Relaxed crystal structures

Ga2SbAs (P-4m2), relaxed in HSEsol:
{"group": "P-4m2", "cell": {"a": 4.145, "c": 5.843}, "sites": [["Ga", "2g", 0, 0.5, 0.2672], ["Sb", "1a", 0, 0, 0], ["As", "1c", 0.5, 0.5, 0.5]]}

Ga2SbP (P-4m2), relaxed in HSEsol:
{"group": "P-4m2", "cell": {"a": 4.058, "c": 5.768}, "sites": [["Ga", "2g", 0, 0.5, 0.2758], ["Sb", "1a", 0, 0, 0], ["P", "1c", 0.5, 0.5, 0.5]]}

Al2SbP (P-4m2), relaxed in HSEsol:
{"group": "P-4m2", "cell": {"a": 4.086, "c": 5.798}, "sites": [["Al", "2g", 0, 0.5, 0.2774], ["Sb", "1a", 0, 0, 0], ["P", "1c", 0.5, 0.5, 0.5]]}

In2SbAs (P-4m2), relaxed in HSEsol:
{"group": "P-4m2", "cell": {"a": 4.427, "c": 6.267}, "sites": [["In", "2g", 0, 0.5, 0.2665], ["Sb", "1a", 0, 0, 0], ["As", "1c", 0.5, 0.5, 0.5]]}

Ga2SbAs (I-42d), relaxed in HSEsol:
{"group": "I-42d", "cell": {"a": 5.857, "c": 11.665}, "sites": [["Ga", "8d", 0.2745, 0.25, 0.125], ["Sb", "4a", 0, 0, 0], ["As", "4b", 0, 0, 0.5]]}
